Relaxed structures from a DFT study of one Co atom on free-standing monolayer h-BN with a four-atom hole (one N and its three neighbours) whose 6 rim atoms each carry one H

They can include metastable forms and reference structures, such as a clean host or a free molecule. Learned potentials proposed many of the starting structures, and made any amorphous part.

A slab (B33CoH6N35, net moment 1 μB), relaxed in r2SCAN+rVV10:
75
Lattice="14.9964 0 0 -7.4982 12.9873 0 0 0 14" pbc="T T F"
H 1.267 1.308 5.754
H 13.677 1.258 5.953
N 1.248 2.283 6.009
N -1.295 2.243 6.165
B -0.033 2.915 6.217
B 2.513 2.871 6.435
N -0.007 4.332 6.541
N 3.751 2.129 6.579
B 12.484 2.865 6.609
N 2.501 4.319 6.62
B 1.25 5.054 6.636
B 4.999 2.853 6.712
B -1.266 5.037 6.714
N -2.485 12.953 6.744
B 3.764 0.69 6.758
B 6.258 0.69 6.758
N 6.252 2.135 6.773
N 4.999 4.3 6.797
N 12.492 4.306 6.751
B 3.758 5.029 6.792
N -1.252 6.468 6.829
N 1.249 6.478 6.779
B -0.004 7.192 6.828
N -1.24 10.789 6.847
H 7.957 11.265 6.841
B -2.485 11.51 6.837
B 0.005 11.513 6.849
N 0.008 12.956 6.809
B 8.753 0.689 6.883
N 8.755 2.133 6.89
N 11.269 2.121 6.879
B 10.01 2.848 6.895
B 7.502 2.855 6.86
N 7.499 4.298 6.922
N 10 4.295 6.911
B 6.249 5.02 6.929
B 11.246 5.021 6.896
N 3.747 6.462 6.912
B -2.502 7.184 6.918
B 2.499 7.188 6.891
N -2.496 8.622 6.925
N -0.001 8.628 6.875
B -1.249 9.349 6.882
B 1.247 9.349 6.922
N -3.721 10.777 6.913
N 1.248 10.789 6.919
B 8.748 5.02 6.969
N 11.247 6.46 6.973
N 2.493 8.623 6.975
B -3.744 9.34 6.972
N -6.182 10.764 6.997
B -4.962 11.498 6.963
B 2.49 11.51 7.037
N -4.931 12.924 6.97
N 2.497 12.953 6.998
B 11.242 0.688 7.129
N 6.246 6.46 7.063
N 8.744 6.463 7.063
B 4.994 7.18 7.054
B 7.493 7.189 7.145
B 9.998 7.181 7.056
N 10.001 8.621 7.084
B 3.734 9.338 7.135
B 8.748 9.343 7.137
N 4.982 8.613 7.199
N 3.719 10.777 7.201
H 1.746 0.431 7.284
N 7.488 8.635 7.291
B 6.215 9.324 7.452
B 4.925 11.486 7.546
N 4.901 12.921 7.528
H 13.228 0.443 7.798
N 6.096 10.709 7.83
Co 1.14 3.161 8.179
H 6.891 11.164 8.246

A slab (B33CoH6N35, net moment 1 μB), relaxed in r2SCAN+rVV10:
75
Lattice="14.9964 0 0 -7.4982 12.9873 0 0 0 14" pbc="T T F"
H 2.013 0.219 5.641
H 7.981 11.195 6.414
N -4.861 12.869 6.357
H 1.095 1.319 6.469
H 13.681 1.295 6.724
N 1.186 2.293 6.689
N -6.161 10.724 6.667
B -4.94 11.464 6.703
B 3.791 0.69 6.757
N 3.735 2.162 6.789
B 2.482 2.921 6.834
B -0.055 2.969 6.948
N -1.297 2.276 6.95
B 4.989 2.888 7.043
N -2.476 12.975 7.031
N 2.485 4.348 7.06
N 4.983 4.329 7.149
B 8.747 9.362 7.116
N -3.732 10.802 7.104
B 6.249 0.72 7.19
N 6.233 2.166 7.169
N -0.024 4.374 7.208
B 1.236 5.072 7.205
B 3.735 5.06 7.166
B -2.489 11.536 7.157
B 7.482 2.888 7.314
B 12.466 2.905 7.316
N 7.481 4.332 7.324
B 6.233 5.054 7.276
N 1.238 6.503 7.344
N 3.736 6.497 7.295
N 6.235 6.498 7.344
N 9.992 8.654 7.298
B -3.752 9.373 7.287
N -1.254 10.822 7.341
N 7.49 0.003 7.351
N 8.731 2.168 7.433
N 9.98 4.332 7.45
N 12.476 4.346 7.421
B -1.274 5.073 7.367
B 8.73 5.055 7.392
N -1.266 6.508 7.449
N 8.731 6.5 7.381
B -0.013 7.222 7.423
B 2.488 7.22 7.364
B 4.984 7.22 7.365
B 7.483 7.229 7.364
B 9.983 7.219 7.409
N -2.509 8.661 7.423
N 7.486 8.681 7.352
B -1.259 9.382 7.415
B -0.01 11.547 7.396
B 8.734 0.724 7.451
N 11.241 2.162 7.535
B 9.985 2.886 7.481
B 11.227 5.06 7.474
N 11.231 6.501 7.484
B -2.515 7.223 7.468
N -0.012 8.661 7.455
N 2.484 8.657 7.458
N 4.983 8.657 7.484
B 1.236 9.381 7.472
B 3.731 9.376 7.533
N 1.233 10.824 7.489
N 9.974 0.002 7.582
B 6.234 9.379 7.581
N 3.716 10.812 7.646
B 2.476 11.544 7.581
B 11.219 0.722 7.727
N 6.169 10.772 7.92
B 4.947 11.519 7.898
N 4.891 12.941 8.051
H 7.024 11.249 8.164
H 13.221 0.441 8.345
Co 2.368 1.093 8.359

A slab (B33CoH6N35, net moment 1 μB), relaxed in r2SCAN+rVV10:
75
Lattice="14.9964 0 0 -7.4982 12.9873 0 0 0 14" pbc="T T F"
H 1.248 1.368 5.168
H 13.705 1.281 5.548
N 1.242 2.317 5.503
B -0.016 2.959 5.739
N -1.271 2.266 5.76
B 2.499 2.928 5.843
N 3.734 2.178 6.007
N -0.009 4.37 6.024
N 2.499 4.358 6.04
B 4.99 2.899 6.12
B 12.49 2.899 6.129
B 1.246 5.078 6.079
N 5.002 0.009 6.165
N 7.497 0.009 6.203
B 3.757 0.74 6.185
B 6.25 0.733 6.165
N 6.243 2.177 6.18
N -2.506 4.342 6.23
N 4.996 4.343 6.192
B -1.259 5.069 6.174
B 3.746 5.067 6.181
N 1.244 6.512 6.197
B -0.007 7.227 6.24
N -1.248 10.829 6.238
B -0.003 11.554 6.232
B 8.744 0.729 6.294
N 8.747 2.173 6.315
B 7.495 2.896 6.276
B 10.004 2.886 6.349
N 7.493 4.338 6.343
B 6.243 5.06 6.336
N -1.258 6.507 6.262
N 3.744 6.505 6.295
B 2.493 7.225 6.277
N -0.008 8.668 6.262
N 2.487 8.663 6.346
B -1.255 9.387 6.283
B 1.24 9.387 6.295
N 1.239 10.829 6.291
B -2.488 11.554 6.259
N 9.983 0.005 6.415
N 11.263 2.159 6.367
N 9.995 4.333 6.364
B 8.743 5.057 6.412
B 11.244 5.056 6.354
N 11.243 6.498 6.42
B -2.505 7.22 6.354
B 4.988 7.22 6.449
N -2.503 8.662 6.355
B -3.746 9.377 6.442
N -3.724 10.818 6.381
B 2.478 11.548 6.427
N -4.935 12.969 6.427
N 6.241 6.501 6.477
N 8.739 6.501 6.523
B 9.995 7.213 6.521
B 3.725 9.377 6.517
H 7.956 11.296 6.52
B -4.94 11.553 6.524
B 11.224 0.725 6.597
B 7.486 7.223 6.603
N -4.998 8.657 6.579
N 4.976 8.653 6.599
N 3.706 10.815 6.592
H 1.732 0.485 6.691
B 8.749 9.358 6.729
N -6.175 10.817 6.733
N 7.48 8.668 6.796
B 6.197 9.359 6.918
B 4.893 11.516 6.998
N 4.866 12.949 7.025
H 13.185 0.462 7.331
N 6.062 10.74 7.302
H 6.78 11.176 7.871
Co -5.982 11.057 8.832

A slab (B33CoH6N35, net moment 1 μB), relaxed in r2SCAN+rVV10:
75
Lattice="14.9964 0 0 -7.4982 12.9873 0 0 0 14" pbc="T T F"
H 1.223 1.453 5.209
N 1.224 2.338 5.689
H 13.681 1.289 5.755
N -1.292 2.27 5.984
B -0.039 2.965 5.979
B 2.48 2.927 6.088
N 3.713 2.166 6.252
N 2.478 4.346 6.346
N -0.028 4.36 6.328
B 4.972 2.887 6.408
B 12.471 2.891 6.392
B 1.225 5.067 6.405
H 7.911 11.27 6.408
N 4.978 0.001 6.517
B 3.742 0.737 6.466
B 6.231 0.721 6.523
N 6.222 2.164 6.5
N 4.974 4.328 6.487
N 12.472 4.331 6.521
B -1.278 5.059 6.49
B 3.725 5.054 6.498
N -6.217 10.775 6.527
H 1.644 0.468 6.591
B 8.727 0.716 6.65
N 11.248 2.146 6.643
N 8.729 2.159 6.635
B 7.477 2.882 6.586
B 9.988 2.873 6.642
N 7.474 4.324 6.626
N 9.977 4.319 6.643
B 6.224 5.047 6.623
B 11.225 5.044 6.641
N -1.276 6.494 6.607
N 1.224 6.498 6.56
N 3.722 6.489 6.634
B -0.027 7.215 6.611
B 2.472 7.212 6.644
N -3.754 10.804 6.637
N -1.273 10.82 6.634
B -5.003 11.502 6.615
B -2.516 11.54 6.606
B -0.024 11.541 6.639
N -0.023 12.985 6.589
B 8.724 5.043 6.677
N 11.223 6.485 6.707
B -2.525 7.208 6.673
N -2.522 8.649 6.68
N 2.466 8.649 6.735
N -0.029 8.655 6.66
B -3.77 9.362 6.688
B -1.276 9.375 6.66
B 1.22 9.375 6.701
N 1.218 10.817 6.705
N -4.978 12.955 6.675
N 6.221 6.486 6.751
N 8.719 6.488 6.75
B 4.968 7.207 6.757
B 7.468 7.213 6.82
B 9.973 7.203 6.755
N 9.974 8.645 6.755
B 8.718 9.36 6.751
B 2.463 11.537 6.806
N 2.47 12.981 6.767
B 11.218 0.713 6.891
N 4.959 8.64 6.905
N 7.463 8.661 6.938
B 3.708 9.364 6.872
N 3.694 10.803 6.947
B 6.196 9.353 7.126
B 4.908 11.51 7.271
N 4.878 12.944 7.278
H 13.209 0.459 7.547
N 6.094 10.738 7.505
H 6.895 11.194 7.915
Co -5.227 12.98 8.791

A slab (B33CoH6N35, net moment 1 μB), relaxed in r2SCAN+rVV10:
75
Lattice="14.9964 0 0 -7.4982 12.9873 0 0 0 14" pbc="T T F"
H 1.263 1.429 5.73
Co 5.712 11.79 5.836
H 13.725 1.312 6.114
N 1.268 2.342 6.155
N -1.246 2.275 6.437
B 0.009 2.969 6.439
B 2.525 2.925 6.545
N 3.758 2.167 6.705
H 8 11.261 6.719
B 12.52 2.894 6.838
N 2.524 4.347 6.812
N 0.019 4.362 6.805
B 3.774 0.722 6.86
B 6.272 0.719 6.947
N 6.267 2.163 6.935
B 5.012 2.884 6.856
N 5.02 4.328 6.945
B 1.272 5.067 6.88
N -2.471 12.984 6.921
B 7.519 2.882 7.022
N -2.478 4.332 6.993
B -1.231 5.059 6.967
B 3.77 5.052 6.962
N 1.27 6.497 7.046
N -6.162 10.781 7.035
B -4.943 11.518 7.039
B -2.468 11.541 7.037
N -4.92 12.94 6.996
N 0.023 12.984 7.033
H 1.71 0.442 7.128
B 8.766 0.718 7.098
N 11.291 2.147 7.077
N 8.773 2.16 7.072
B 10.03 2.875 7.078
N 7.519 4.325 7.069
N 10.022 4.32 7.094
B 6.268 5.046 7.072
B 8.769 5.045 7.127
B 11.271 5.045 7.107
N -1.229 6.494 7.094
N 3.768 6.489 7.113
B 0.02 7.214 7.097
B 2.518 7.209 7.13
N 0.02 8.655 7.146
B -1.229 9.376 7.134
N -3.7 10.803 7.094
N -1.223 10.818 7.088
B 0.02 11.542 7.094
N -3.727 6.485 7.187
N 6.266 6.487 7.205
N 8.766 6.488 7.21
B -2.477 7.208 7.158
B 5.014 7.202 7.23
B 10.02 7.205 7.231
N -4.973 8.646 7.248
N -2.473 8.648 7.165
N 2.511 8.648 7.232
B -3.72 9.366 7.168
B 1.264 9.374 7.189
B 8.772 9.368 7.228
N 1.263 10.818 7.185
N 2.512 12.983 7.239
B 11.253 0.724 7.331
B 7.515 7.213 7.268
B 2.498 11.54 7.297
N 5.003 8.637 7.396
N 7.511 8.661 7.382
B 3.751 9.356 7.373
N 3.729 10.801 7.472
B 6.248 9.345 7.564
N 4.928 12.956 7.735
B 4.941 11.511 7.786
N 6.155 10.747 7.939
H 13.254 0.493 7.98
H 6.995 11.196 8.27

A slab (B33CoH6N35, net moment 1 μB), relaxed in r2SCAN+rVV10:
75
Lattice="14.9964 0 0 -7.4982 12.9873 0 0 0 14" pbc="T T F"
H 1.294 1.338 5.73
H 13.693 1.269 6.021
N 1.262 2.29 6.061
B -0.006 2.959 6.213
N -1.264 2.248 6.266
B 2.523 2.911 6.434
N 0.003 4.365 6.524
N 3.747 2.16 6.617
N 2.514 4.343 6.6
B 1.265 5.069 6.621
B 5.003 2.88 6.729
B 12.492 2.887 6.669
B -1.252 5.061 6.699
N -2.481 12.978 6.75
B 3.765 0.714 6.771
B 6.263 0.714 6.767
N 6.256 2.159 6.788
N -2.495 4.327 6.758
N 5.008 4.324 6.792
B 3.762 5.052 6.765
N -1.245 6.492 6.808
N 1.259 6.496 6.761
B 0.006 7.213 6.804
N 0.007 8.65 6.848
N -1.234 10.812 6.831
B -2.479 11.533 6.829
B 0.011 11.536 6.838
N 0.013 12.979 6.811
B 8.759 0.711 6.892
N 11.279 2.143 6.923
N 8.762 2.156 6.905
B 7.508 2.878 6.872
B 10.017 2.871 6.92
N 7.506 4.321 6.929
N 10.009 4.317 6.926
B 6.257 5.044 6.925
B 11.254 5.044 6.899
N 3.757 6.488 6.882
B -2.494 7.207 6.901
B 2.508 7.21 6.863
N -2.488 8.644 6.906
N 2.501 8.646 6.948
B -1.242 9.371 6.86
B 1.255 9.371 6.897
N -3.713 10.798 6.903
N 1.254 10.812 6.902
H 7.964 11.293 6.872
B 8.756 5.042 6.976
N -3.741 6.483 6.963
B 5.002 7.203 7.034
B 10.006 7.203 7.049
B -3.736 9.361 6.959
N -6.175 10.785 7.003
B -4.954 11.516 6.96
B 2.496 11.531 7.03
N -4.925 12.94 6.964
N 2.502 12.975 7.006
N 6.254 6.484 7.052
N 8.752 6.486 7.061
B 7.501 7.212 7.141
N -4.988 8.643 7.075
B 3.741 9.359 7.116
B 8.754 9.365 7.137
B 11.246 0.705 7.161
N 4.989 8.636 7.184
N 3.724 10.797 7.192
H 1.741 0.435 7.282
N 7.495 8.657 7.292
B 6.221 9.345 7.452
B 4.925 11.502 7.56
N 4.899 12.935 7.563
N 6.098 10.725 7.843
H 13.218 0.451 7.887
Co 0.141 2.145 8.161
H 6.885 11.185 8.27

A slab (B33H6N35), relaxed in r2SCAN+rVV10:
74
Lattice="14.9964 0 0 -7.4982 12.9873 0 0 0 14" pbc="T T F"
H 1.262 1.371 5.711
H 13.705 1.265 6.098
N 1.25 2.298 6.101
N -1.267 2.241 6.349
B -0.01 2.933 6.352
B 2.507 2.893 6.48
N 3.738 2.138 6.649
B 12.495 2.864 6.745
N -0.003 4.333 6.684
N 2.504 4.319 6.713
B 3.756 0.695 6.812
B 4.993 2.857 6.783
B -1.253 5.032 6.839
B 1.252 5.04 6.758
N -2.491 12.956 6.833
B 6.254 0.691 6.85
N 6.248 2.136 6.855
B 7.5 2.854 6.94
N 5 4.301 6.862
N 12.496 4.304 6.876
B 3.751 5.026 6.862
N 1.25 6.471 6.903
B -0.001 7.188 6.948
H 7.952 11.252 6.852
B -2.488 11.512 6.931
N 0.004 12.956 6.91
B 8.75 0.688 6.981
N 8.754 2.132 6.98
N 11.272 2.119 6.988
B 10.012 2.846 6.991
N 7.499 4.297 6.995
N 10.001 4.293 7.004
B 6.248 5.019 6.994
B 8.749 5.017 7.048
B 11.25 5.018 7
N -1.251 6.467 6.951
N 3.748 6.463 6.99
B -2.499 7.181 7.027
B 2.498 7.184 6.988
N -2.496 8.621 7.032
N -0.002 8.627 6.987
B -1.25 9.348 6.99
B 1.246 9.347 7.027
N -6.186 10.759 7.027
N -3.724 10.777 7.001
N -1.243 10.79 6.952
N 1.245 10.789 7.024
B -4.966 11.494 7.007
B 0.002 11.513 6.954
N -4.938 12.919 6.99
N 6.246 6.459 7.126
N 8.745 6.461 7.137
N 11.249 6.458 7.073
B 4.993 7.178 7.123
B 9.999 7.178 7.14
N 2.492 8.622 7.071
B -3.744 9.339 7.063
B 2.487 11.509 7.137
N 2.494 12.953 7.101
H 1.705 0.428 7.171
B 11.239 0.686 7.231
B 7.493 7.187 7.208
N 10.001 8.619 7.162
B 3.732 9.336 7.22
B 8.747 9.34 7.191
N 4.982 8.612 7.271
N 7.488 8.633 7.347
N 3.717 10.775 7.293
B 6.216 9.321 7.513
B 4.925 11.481 7.629
N 4.898 12.916 7.626
H 13.229 0.438 7.874
N 6.102 10.706 7.893
H 6.909 11.159 8.289
